Relaxed crystal structures

CdZn26S27 (F-43m), relaxed in r2SCANh:
{"group": "F-43m", "cell": {"a": 16.226}, "sites": [["Cd", "4a", 0, 0, 0], ["Zn", "16e", 0.3333, 0.3333, 0.3333], ["Zn", "16e", 0.6666, 0.6666, 0.6666], ["Zn", "24f", 0.3333, 0, 0], ["Zn", "48h", 0.1679, 0.1679, 0.0003], ["S", "4c", 0.25, 0.25, 0.25], ["S", "16e", 0.5833, 0.5833, 0.5833], ["S", "16e", 0.9114, 0.9114, 0.9114], ["S", "24g", 0.5837, 0.25, 0.25], ["S", "48h", 0.0834, 0.0834, 0.25]]}

Zn26GaS27 (F-43m), relaxed in r2SCANh:
{"group": "F-43m", "cell": {"a": 16.223}, "sites": [["Zn", "16e", 0.3333, 0.3333, 0.3333], ["Zn", "16e", 0.6666, 0.6666, 0.6666], ["Zn", "24f", 0.3335, 0, 0], ["Zn", "48h", 0.1678, 0.1678, 0.0004], ["Ga", "4a", 0, 0, 0], ["S", "4c", 0.25, 0.25, 0.25], ["S", "16e", 0.5833, 0.5833, 0.5833], ["S", "16e", 0.9138, 0.9138, 0.9138], ["S", "24g", 0.5837, 0.25, 0.25], ["S", "48h", 0.0834, 0.0834, 0.2501]]}

Zn26GeS27 (F-43m), relaxed in r2SCANh:
{"group": "F-43m", "cell": {"a": 16.247}, "sites": [["Zn", "16e", 0.3333, 0.3333, 0.3333], ["Zn", "16e", 0.6667, 0.6667, 0.6667], ["Zn", "24f", 0.3333, 0, 0], ["Zn", "48h", 0.1684, 0.1684, 0.0004], ["Ge", "4a", 0, 0, 0], ["S", "4c", 0.25, 0.25, 0.25], ["S", "16e", 0.5833, 0.5833, 0.5833], ["S", "16e", 0.9093, 0.9093, 0.9093], ["S", "24g", 0.5837, 0.25, 0.25], ["S", "48h", 0.0834, 0.0834, 0.25]]}

Zn26GaS27 (F-43m), relaxed in PBEsol:
{"group": "F-43m", "cell": {"a": 16.118}, "sites": [["Zn", "16e", 0.3333, 0.3333, 0.3333], ["Zn", "16e", 0.6666, 0.6666, 0.6666], ["Zn", "24f", 0.3334, 0, 0], ["Zn", "48h", 0.1677, 0.1677, 0.0005], ["Ga", "4a", 0, 0, 0], ["S", "4c", 0.25, 0.25, 0.25], ["S", "16e", 0.5833, 0.5833, 0.5833], ["S", "16e", 0.914, 0.914, 0.914], ["S", "24g", 0.5837, 0.25, 0.25], ["S", "48h", 0.0833, 0.0833, 0.2501]]}

PbZn26S27 (F-43m), relaxed in r2SCANh:
{"group": "F-43m", "cell": {"a": 16.303}, "sites": [["Pb", "4a", 0, 0, 0], ["Zn", "16e", 0.3333, 0.3333, 0.3333], ["Zn", "16e", 0.6667, 0.6667, 0.6667], ["Zn", "24f", 0.3334, 0, 0], ["Zn", "48h", 0.1694, 0.1694, 0.0007], ["S", "4c", 0.25, 0.25, 0.25], ["S", "16e", 0.5833, 0.5833, 0.5833], ["S", "16e", 0.9037, 0.9037, 0.9037], ["S", "24g", 0.5839, 0.25, 0.25], ["S", "48h", 0.0835, 0.0835, 0.25]]}

MgZn26S27 (F-43m), relaxed in r2SCANh:
{"group": "F-43m", "cell": {"a": 16.202}, "sites": [["Mg", "4a", 0, 0, 0], ["Zn", "16e", 0.3333, 0.3333, 0.3333], ["Zn", "16e", 0.6666, 0.6666, 0.6666], ["Zn", "24f", 0.3333, 0, 0], ["Zn", "48h", 0.1674, 0.1674, 0], ["S", "4c", 0.25, 0.25, 0.25], ["S", "16e", 0.5833, 0.5833, 0.5833], ["S", "16e", 0.9141, 0.9141, 0.9141], ["S", "24g", 0.5836, 0.25, 0.25], ["S", "48h", 0.0834, 0.0834, 0.25]]}

Zn26InS27 (F-43m), relaxed in r2SCANh:
{"group": "F-43m", "cell": {"a": 16.272}, "sites": [["Zn", "16e", 0.3333, 0.3333, 0.3333], ["Zn", "16e", 0.6666, 0.6666, 0.6666], ["Zn", "24f", 0.3335, 0, 0], ["Zn", "48h", 0.1688, 0.1688, 0.0008], ["In", "4a", 0, 0, 0], ["S", "4c", 0.25, 0.25, 0.25], ["S", "16e", 0.5833, 0.5833, 0.5833], ["S", "16e", 0.909, 0.909, 0.909], ["S", "24g", 0.5839, 0.25, 0.25], ["S", "48h", 0.0834, 0.0834, 0.2501]]}

Zn26AlS27 (F-43m), relaxed in r2SCANh:
{"group": "F-43m", "cell": {"a": 16.231}, "sites": [["Zn", "16e", 0.3332, 0.3332, 0.3332], ["Zn", "16e", 0.6664, 0.6664, 0.6664], ["Zn", "24f", 0.3339, 0, 0], ["Zn", "48h", 0.1678, 0.1678, 0.0017], ["Al", "4a", 0, 0, 0], ["S", "4c", 0.25, 0.25, 0.25], ["S", "16e", 0.5833, 0.5833, 0.5833], ["S", "16e", 0.9186, 0.9186, 0.9186], ["S", "24g", 0.5836, 0.25, 0.25], ["S", "48h", 0.0832, 0.0832, 0.2503]]}

Zn26SnS27 (F-43m), relaxed in r2SCANh:
{"group": "F-43m", "cell": {"a": 16.292}, "sites": [["Zn", "16e", 0.3333, 0.3333, 0.3333], ["Zn", "16e", 0.6667, 0.6667, 0.6667], ["Zn", "24f", 0.3334, 0, 0], ["Zn", "48h", 0.1693, 0.1693, 0.0006], ["Sn", "4a", 0, 0, 0], ["S", "4c", 0.25, 0.25, 0.25], ["S", "16e", 0.5833, 0.5833, 0.5833], ["S", "16e", 0.9048, 0.9048, 0.9048], ["S", "24g", 0.5838, 0.25, 0.25], ["S", "48h", 0.0835, 0.0835, 0.25]]}
